Relaxed structures: amorphous Si31Te37Se32

A learned potential made each cell by melting and quenching, and DFT then relaxed it at 0 K.

A cell of the glass, with its volume free (32 Se, 31 Si and 37 Te atoms), relaxed in r2SCAN+rVV10:
100
Lattice="15.1261 0 0 0 15.1261 0 0 0 15.1261" pbc="T T T"
Se 11.321 1.075 0.215
Te 1.98 12.596 0.617
Te 5.056 5.413 0.699
Si 9.358 8.548 0.721
Se 12.578 12.807 0.831
Se 8.734 13.238 0.759
Se 7.408 9.769 0.975
Te 3.389 1.748 1.372
Te 9.39 2.253 1.413
Te 13.19 4.245 2.08
Si 9.492 5.686 2.149
Se 1.562 5.126 2.192
Si 3.614 4.086 2.336
Si 10.811 3.887 2.75
Se 7.492 4.665 2.922
Se 5.151 13.856 2.897
Te 10.345 7.912 2.954
Si 12.126 12.993 3.064
Se 11.124 15.021 3.336
Si 3.861 0.516 3.502
Se 3.542 7.99 3.559
Te 14.864 8.813 3.61
Se 10.808 11.184 3.604
Se 14.262 12.889 3.858
Se 6.122 10.871 4.292
Se 2.412 11.531 4.262
Se 1.771 0.096 4.371
Si 13.759 5.158 4.386
Si 0.992 5.366 4.402
Se 7.179 8.012 4.38
Si 4.501 12.389 4.515
Si 4.131 3.689 4.657
Si 1.627 7.616 4.8
Se 5.235 1.719 4.881
Si 7.406 5.798 4.905
Si 5.117 8.884 4.955
Si 10.731 3.687 5.114
Te 13.164 7.456 5.291
Si 10.705 0.01 5.566
Si 2.181 13.364 5.629
Se 9.507 1.925 5.931
Te 1.915 3.577 5.874
Si 10.462 11.43 5.872
Se 12.843 3.804 6.017
Si 13.828 13.095 6.093
Te 5.381 5.199 6.245
Te 9.592 5.683 6.178
Te 8.99 13.431 6.257
Se 4.264 13.421 6.56
Te 12.833 0.142 6.881
Te 8.985 9.615 6.856
Te 12.605 11.195 7.154
Te 1.78 8.205 7.257
Se 0.668 13.014 7.282
Te 4.417 9.081 7.359
Te 13.385 8.238 9.017
Te 7.521 3.171 9.189
Te 14.991 4.772 9.336
Te 11.643 2.446 9.37
Te 7.127 7.603 9.443
Te 9.516 10.5 9.45
Se 0.039 0.849 9.68
Te 9.287 14.821 9.692
Te 3.944 5.489 9.865
Te 6.612 13.838 9.916
Te 10.857 5.097 9.999
Si 6.456 5.264 10.156
Si 13.949 2.677 10.285
Si 13.148 6.109 10.379
Te 4.597 11.718 10.537
Te 9.584 8.059 10.733
Te 13.167 9.993 11.123
Se 1.562 8.027 11.235
Te 1.89 11.788 11.541
Si 7.59 2.884 11.705
Si 0.143 0.672 11.973
Te 3.127 4.06 12.055
Si 9.157 15.114 12.184
Se 7.056 5.019 12.347
Si 14.693 8.383 12.33
Si 6.82 14.661 12.376
Se 5.887 1.615 12.539
Se 14.099 2.543 12.574
Se 13.487 6.464 12.64
Se 7.764 11.166 12.607
Te 2.536 0.459 12.655
Se 9.521 2.199 12.725
Si 2.145 9.586 12.817
Se 10.842 13.676 12.841
Si 5.496 11.432 12.909
Se 14.42 13.896 12.941
Si 1.482 13.483 13.599
Te 4.425 9.349 13.887
Te 2.885 5.823 14.117
Te 5.237 13.614 14.112
Se 0.357 9.374 14.25
Se 10.559 10.03 14.577
Te 9.239 6.23 14.844
Si 8.595 11.194 14.767
Si 10.771 13.972 15.119

A cell of the glass, with its volume free (32 Se, 31 Si and 37 Te atoms), relaxed in r2SCAN+rVV10:
100
Lattice="14.9155 0 0 0 14.9155 0 0 0 14.9155" pbc="T T T"
Te 12.181 5.665 0.324
Se 11.877 9.356 0.599
Si 5.748 4.26 1.249
Te 3.436 5.328 1.179
Te 9.689 0.946 1.318
Te 14.468 0.307 1.555
Si 6.469 11.829 1.57
Te 8.171 9.995 1.764
Se 4.317 11.039 1.763
Si 12.445 7.581 1.937
Se 5.944 2.196 2.242
Se 9.094 4.442 2.203
Se 14.562 4.062 2.285
Te 14.909 7.851 2.474
Te 7.029 5.904 2.623
Si 8.202 2.407 2.729
Te 9.549 13.658 2.968
Si 0.268 2.069 3.246
Te 6.857 13.482 3.409
Se 2.514 2.307 3.649
Si 0.534 5.685 3.623
Se 12.899 11.052 3.55
Te 3.059 6.002 3.858
Te 10.823 7.426 3.859
Se 2.343 13.73 4.013
Te 1.745 10.14 4.607
Si 11.588 9.648 4.809
Se 12.091 0.544 4.977
Te 8.126 1.89 5.182
Si 2.565 0.692 5.266
Si 13.991 1.812 5.302
Si 14.317 10.696 5.359
Te 9.675 11.102 5.542
Se 11.118 4.148 5.654
Se 14.525 5.737 5.752
Si 2.104 12.357 5.837
Si 10.528 1.949 5.974
Si 13.284 3.837 6.256
Te 6.347 8.241 6.453
Se 13.059 9.173 6.498
Se 4.81 4.026 6.654
Te 4.555 0.552 6.802
Se 5.864 12.076 6.853
Te 14.723 12.633 6.865
Te 0.821 1.192 7.006
Si 3.849 13.076 7.332
Te 2.298 5.613 7.418
Te 8.741 9.261 7.366
Te 8.139 5.083 7.632
Si 5.334 10.071 7.81
Se 3.058 9.768 7.906
Te 8.338 14.651 7.907
Se 10.207 1.534 8.197
Se 13.628 3.511 8.524
Si 5.848 4.527 8.538
Se 11.623 6.772 8.554
Te 0.509 7.495 8.806
Te 4.179 6.376 9.406
Si 9.653 5.976 9.451
Si 12.472 5.041 9.789
Te 3.235 13.11 9.798
Te 10.844 10.881 9.852
Si 3.548 10.589 9.995
Se 5.786 10.051 10.072
Te 6.082 2.724 10.325
Te 12.512 14.346 10.261
Se 2.072 2.731 10.385
Se 8.393 7.631 10.437
Te 14.707 10.374 10.432
Te 8.21 13.814 10.566
Se 10.534 4.35 10.809
Si 2.631 4.889 10.872
Si 0.79 6.341 10.992
Si 9.926 9.088 11.388
Se 13.811 5.238 11.649
Si 1.974 9.935 11.641
Si 12.02 12.306 11.63
Te 8.912 1.174 11.869
Se 11.776 7.994 12.09
Si 11.23 0.238 12.278
Se 0.632 0.122 12.65
Si 2.033 1.929 12.567
Si 5.27 3.341 12.647
Se 13.732 11.267 12.656
Se 3.828 5.097 12.802
Se 8.788 10.485 12.778
Te 1.516 7.822 12.938
Te 4.267 1.172 13.434
Te 12.223 2.232 13.463
Te 2.329 11.622 13.495
Se 10.989 13.2 13.471
Te 5.397 8.629 13.682
Se 1.001 3.306 14.092
Se 6.854 4.138 14.103
Te 6.338 12.747 14.126
Si 14.529 1.486 14.199
Si 11.064 7.655 14.207
Si 7.811 9.112 14.349
Se 8.853 7.081 14.354
Si 4.588 10.925 14.396

A cell of the glass, with its volume free (32 Se, 31 Si and 37 Te atoms), relaxed in r2SCAN+rVV10:
100
Lattice="15.2217 0 0 0 15.2217 0 0 0 15.2217" pbc="T T T"
Te 2.831 12.921 0.213
Si 9.175 5.809 0.38
Se 13.446 7.887 0.537
Te 0.537 1.28 0.564
Se 1.938 8.496 0.559
Te 4.483 3.16 0.717
Se 11.858 1.584 1.189
Te 5.356 9.961 1.354
Si 10.175 3.117 1.477
Te 7.003 6.351 1.545
Se 9.422 10.251 1.511
Te 5.288 0.721 1.743
Te 0.303 4.509 1.779
Si 15.208 8.716 1.751
Se 14.896 10.979 1.843
Te 3.22 6.829 2.005
Te 10.951 5.422 2.146
Se 10.174 13.728 2.154
Si 7.476 10.16 2.704
Te 2.534 13.582 2.84
Si 10.717 0.61 2.918
Se 8.949 2.069 3.09
Si 1.166 11.566 3.511
Se 7.008 12.198 3.63
Se 15.211 7.831 3.864
Si 2.263 8.032 4.001
Si 9.141 12.903 4.012
Te 14.043 3.998 4.057
Te 14.424 1.245 4.211
Se 2.881 10.213 4.224
Te 5.523 1.1 4.416
Te 8.005 8.391 4.462
Se 3.034 4.73 4.788
Se 10.549 11.417 5.047
Te 11.962 0.51 5.129
Te 14.653 12.227 5.234
Se 8.714 14.677 5.385
Te 2.984 0.981 5.499
Si 3.009 6.793 5.793
Si 9.021 10.042 6.081
Si 3.061 3.238 6.537
Te 5.049 7.731 6.955
Te 12.251 7.533 7.265
Te 7.297 11.335 7.401
Si 0.668 12.447 7.409
Si 8.432 13.588 7.378
Te 1.256 7.108 7.548
Te 3.183 12.683 7.473
Te 0.876 3.158 7.823
Te 5.187 3.446 7.871
Te 11.947 3.366 8.095
Te 10.061 9.044 8.128
Se 6.89 14.906 8.417
Se 0.099 14.431 8.488
Si 3.43 7.076 8.783
Te 14.979 10.548 8.784
Te 10.465 13.78 8.842
Si 12.202 5.708 9.031
Si 2.175 14.066 9.367
Si 4.289 5.05 9.57
Se 8.132 2.948 9.989
Se 3.254 0.734 10.093
Si 1.779 2.519 10.067
Si 10.358 3.5 10.051
Si 8.411 14.491 10.106
Se 10.374 5.76 10.405
Te 14.245 6.334 10.396
Se 6.153 5.854 10.642
Se 3.248 8.368 10.662
Si 0.198 11.699 10.966
Se 2.977 4.109 11.197
Se 2.226 12.695 11.236
Si 8.692 1.217 11.386
Se 7.414 12.859 11.359
Se 13.692 13.116 11.527
Te 15 2.234 11.605
Te 6.86 9.462 11.566
Si 5.164 7.633 11.693
Te 11.11 1.798 11.763
Se 11.035 10.597 11.848
Si 14.483 4.662 12.272
Te 15.104 9.857 12.666
Si 13.055 11.285 12.752
Se 7.26 0.936 13.176
Si 7.966 13.972 13.261
Se 10.234 14.096 13.465
Se 0.749 5.821 13.618
Si 10.451 11.825 13.689
Se 4.482 7.179 13.844
Te 9.867 7.422 13.783
Si 7.867 8.965 13.802
Te 12.525 4.53 13.893
Te 2.583 2.272 14.208
Te 0.465 14.051 14.585
Se 8.973 3.648 14.825
Si 8.526 11.009 14.755
Se 12.382 11.694 14.899
Se 6.998 12.733 14.922
Si 6.174 8.052 15.132
Si 14.278 5.784 15.195

A cell of the glass, with its volume free (32 Se, 31 Si and 37 Te atoms), relaxed in r2SCAN+rVV10:
100
Lattice="15.2067 0 0 0 15.2067 0 0 0 15.2067" pbc="T T T"
Te 6.163 9.068 0.032
Si 8.536 5.725 0.142
Te 7.043 3.737 0.234
Te 14.798 8.492 0.239
Si 13.423 13.55 0.164
Si 0.859 4.471 0.307
Te 2.894 2.999 0.382
Se 8.796 12.236 0.69
Te 1.715 6.836 0.768
Te 11.544 15.031 0.895
Se 5.341 14.008 1.194
Si 10.554 5.257 1.304
Si 7.554 7.457 1.389
Se 14.412 3.601 1.608
Te 14.836 12.447 1.949
Te 9.553 8.884 2.128
Te 4.798 10.057 2.217
Te 10.592 3.01 2.444
Si 6.833 4.362 2.646
Si 13.982 8.834 2.621
Te 12.632 10.956 2.794
Se 6.14 6.541 2.954
Si 10.773 6.871 3.007
Te 8.418 0.008 3.07
Si 6.398 13.704 3.215
Se 5.262 2.859 3.355
Si 0.29 3.286 3.598
Te 1.093 9.251 3.612
Se 1.854 4.924 3.755
Se 12.945 7.154 3.783
Si 8.795 3.972 3.939
Te 6.64 11.265 3.907
Se 1.187 1.227 4.135
Si 6.766 1.451 4.338
Te 12.993 14.498 4.766
Se 13.686 3.324 4.947
Te 9.685 6.005 5.11
Te 5.146 14.885 5.096
Si 14.474 1.216 5.388
Se 8.069 2.744 5.738
Si 2.277 5.179 5.981
Se 4.511 5.703 5.98
Si 1.184 8.863 6.076
Te 11.074 0.726 6.158
Se 3.407 9.439 6.235
Te 1.483 12.762 6.405
Te 14.56 10.753 6.488
Te 8.081 12.984 6.564
Te 0.563 6.684 7.118
Te 6.605 8.929 7.225
Se 2.238 3.441 7.462
Te 9.428 8.719 7.459
Se 14.719 1.094 7.687
Se 12.043 3.909 7.712
Si 2.954 11.181 7.679
Te 10.661 12.586 7.691
Si 4.321 4.346 7.825
Te 12.715 8.504 7.846
Si 12.535 1.659 8.043
Si 6.749 11.308 7.955
Se 4.761 12.466 8.174
Te 5.581 2.231 8.279
Te 13.819 12.142 8.837
Se 8.566 4.983 8.919
Si 9.704 10.68 9.053
Se 2.03 9.845 9.311
Si 10.698 4.309 9.497
Te 4.717 6.058 9.563
Si 7.458 3.122 9.724
Se 8.77 1.249 9.751
Si 12.932 9.981 9.833
Se 7.741 11.323 10.02
Se 12.357 1.03 10.254
Si 10.544 2.338 10.715
Te 11.941 5.986 10.88
Se 10.961 10.299 10.933
Si 1.2 10.849 11.209
Se 0.889 13.113 11.268
Se 3.137 2.778 11.417
Si 4.745 4.43 11.454
Te 14.456 9.339 11.75
Se 6.77 3.465 11.88
Te 4.702 13.894 11.975
Te 9.494 14.176 12.539
Si 2.561 12.884 12.846
Se 10.357 2.838 12.937
Si 10.76 5.137 12.915
Se 2.642 10.589 12.972
Se 4.036 5.721 13.188
Se 8.91 6.458 13.223
Te 6.098 11.895 13.23
Si 2.575 3.955 13.274
Se 0.322 4.386 13.286
Se 7.831 0.179 14.061
Se 12.269 11.99 14.106
Te 14.911 0.051 14.301
Si 10.464 13.287 14.662
Te 12.343 5.623 14.801
Si 7.053 13.43 14.967
Te 2.037 14.068 15.056

A cell of the glass, with its volume free (32 Se, 31 Si and 37 Te atoms), relaxed in r2SCAN+rVV10:
100
Lattice="14.8647 0 0 0 14.8647 0 0 0 14.8647" pbc="T T T"
Se 12.511 10.061 0.084
Se 2.796 4.595 0.174
Te 10.018 12.112 0.34
Te 10.059 6.929 0.396
Te 1.386 14.168 0.38
Se 3.897 8.088 0.713
Si 2.625 11.995 0.747
Si 6.202 7.486 0.828
Si 4.923 4.065 0.92
Si 14.483 10.728 1.159
Si 11.777 8.394 1.499
Te 8.176 2.815 1.609
Te 11.451 0.241 1.664
Se 13.561 7.077 1.905
Se 14.386 12.811 1.95
Si 7.018 13.853 2.327
Te 4.643 14.686 2.329
Te 12.9 2.443 2.652
Si 9.377 7.161 2.826
Se 2.792 11.2 2.915
Te 0.017 8.98 2.978
Se 4.994 4.054 3.218
Te 7.327 11.541 3.194
Te 6.911 7.602 3.256
Se 10.643 9.013 3.406
Te 1.093 5.103 3.503
Se 10.251 5.155 3.625
Te 7.907 1.109 3.773
Te 1.559 1.395 3.772
Si 10.369 0.299 3.92
Si 3.823 12.971 3.978
Si 2.943 3.467 4.13
Si 12.043 1.674 4.874
Si 5.64 11.952 5.049
Se 10.242 13.135 4.963
Te 2.402 14.317 5.578
Te 4.745 9.674 5.702
Si 10.137 4.791 5.882
Te 0.065 10.654 5.888
Si 0.808 5.636 5.96
Se 13.288 0.137 6.098
Se 12.019 3.467 6.308
Te 3.732 3.649 6.532
Se 13.784 6.836 6.462
Se 2.383 7.207 6.504
Se 8.538 9.924 6.617
Te 6.54 13.543 6.787
Si 11.434 13.82 6.804
Se 10.224 6.774 7.038
Si 0.495 8.413 7.006
Te 8.303 3.618 7.224
Te 1.111 3.528 7.33
Si 6.526 9.228 7.457
Te 6.187 6.793 7.933
Si 7.849 11.693 7.943
Se 3.193 11.913 7.905
Te 11.826 11.616 7.99
Si 1.036 11.152 8.141
Si 8.527 5.894 8.303
Te 9.973 0.107 8.565
Si 9.732 12.506 9.104
Se 0.69 9.129 9.179
Se 6.386 10.552 9.313
Te 3.094 0.908 9.385
Se 0.178 12.861 9.368
Si 2.426 13.349 9.52
Se 11.771 4.164 9.574
Te 13.733 0.946 10.104
Te 4.556 3.865 10.486
Se 8.817 6.228 10.581
Te 7.079 2.877 10.821
Si 13.419 3.297 10.92
Te 0.646 4.699 10.898
Te 6.595 0.136 11.306
Si 10.838 5.315 11.287
Te 9.255 11.414 11.358
Si 4.093 0.17 11.595
Te 4.392 6.54 11.678
Te 3.426 12.625 11.681
Te 12.332 7.243 12.08
Se 3.817 9.302 12.068
Si 12.65 0.019 12.186
Se 10.365 0.129 12.408
Se 12.995 12.646 12.458
Si 14.41 5.898 12.808
Si 10.733 12.784 12.847
Te 10.234 3.615 13.103
Si 12.719 3.156 13.183
Te 3.123 1.332 13.582
Se 0.955 7.492 13.633
Si 3.05 6.525 13.827
Se 13.542 1.173 13.943
Si 4.81 9.669 13.992
Se 7.023 9.03 14.233
Se 1.295 10.538 14.458
Se 13.843 4.563 14.569
Te 5.882 1.944 14.789
Se 6.498 5.428 14.778
Se 4.773 11.811 14.796
Te 7.868 13.929 14.855

A cell of the glass, with its volume free (32 Se, 31 Si and 37 Te atoms), relaxed in r2SCAN+rVV10:
100
Lattice="15.2828 0 0 0 15.2828 0 0 0 15.2828" pbc="T T T"
Se 11.959 9.888 0.086
Te 0.691 4.819 0.247
Te 7.823 1.274 0.548
Se 0.784 15.011 0.468
Si 0.582 7.3 0.567
Se 12.948 13.462 0.708
Se 12.31 6.163 0.782
Si 2.712 8.173 0.838
Te 3.833 2.324 1.313
Si 7.67 9.434 1.273
Si 4.685 10.957 1.251
Te 9.051 7.367 1.386
Te 13.341 2.156 1.656
Te 2.303 10.477 1.831
Te 5.49 13.244 1.836
Si 14.175 15.086 1.774
Si 2.492 4.406 1.936
Si 10.66 9.249 1.859
Te 9.178 11.239 2.205
Se 14.926 8.344 2.359
Te 3.777 6.532 2.479
Se 5.784 9.394 2.548
Se 9.981 3.173 2.701
Si 13.084 7.12 2.745
Se 6.792 4.573 3.231
Si 11.568 1.686 3.38
Se 11.004 14.747 3.523
Se 11.765 8.689 3.775
Se 7.329 0.82 4.039
Si 8.153 2.928 4.071
Te 1.792 3.394 4.133
Te 14.871 14.451 4.103
Te 13.305 5.218 4.356
Te 4.913 12.731 4.602
Te 3.627 15.097 5.097
Si 0.454 5.27 5.163
Si 12.633 15.006 5.152
Si 7.187 5.377 5.335
Se 8.449 7.285 5.341
Te 1.556 7.547 5.39
Se 12.298 1.96 5.548
Te 5.756 1.234 6.064
Se 8.43 3.653 6.226
Te 4.942 5.778 6.41
Te 3.273 10.781 6.572
Te 0.848 12.192 6.641
Te 14.627 8.308 6.838
Te 12.556 13.575 7.205
Se 8.404 12.269 7.381
Te 0.429 4.327 7.506
Se 9.123 0.427 7.618
Si 8.09 7.721 7.56
Te 6.074 9.152 8.055
Se 9.804 9.034 8.28
Si 14.678 6.411 8.483
Si 11.101 15.12 8.636
Si 5.846 5.295 8.695
Si 8.098 10.497 8.77
Se 8.054 5.879 8.916
Si 8.481 13.942 8.923
Se 12.474 6.049 9.046
Te 2.539 9.743 9.115
Si 0.918 11.654 9.099
Te 12.543 1.764 9.284
Te 5.796 2.872 9.358
Te 6.185 14.092 10
Te 10.382 3.207 10.172
Te 14.017 11.085 10.222
Te 4.268 6.289 10.379
Se 1.545 13.476 10.372
Se 10.273 13.853 10.354
Te 2.199 2.34 10.612
Te 0.318 6.952 10.776
Si 4.163 3.84 11.046
Se 8.338 10.832 11.019
Si 13.225 6.22 11.208
Si 6.739 12.347 11.732
Si 15.135 12.764 11.73
Se 7.697 1.479 12.143
Te 4.459 11.403 12.255
Te 11.511 7.674 12.361
Si 11.251 3.281 12.528
Te 13.608 4.108 12.543
Se 13.839 14.476 12.5
Te 1.354 1.775 13.178
Se 4.742 3.899 13.255
Se 11.178 1.246 13.558
Se 4.531 15.249 13.639
Se 9.58 4.372 13.682
Se 0.515 11.861 13.738
Si 6.802 0.193 13.789
Si 9.084 2.132 13.845
Se 14.895 8.104 13.945
Te 7.804 13.171 13.877
Si 3.691 2.059 14.092
Se 3.72 8.297 14.082
Se 7.26 9.516 14.292
Si 5.074 10.153 14.344
Si 14.657 13.678 14.495
Si 12.702 7.889 14.573
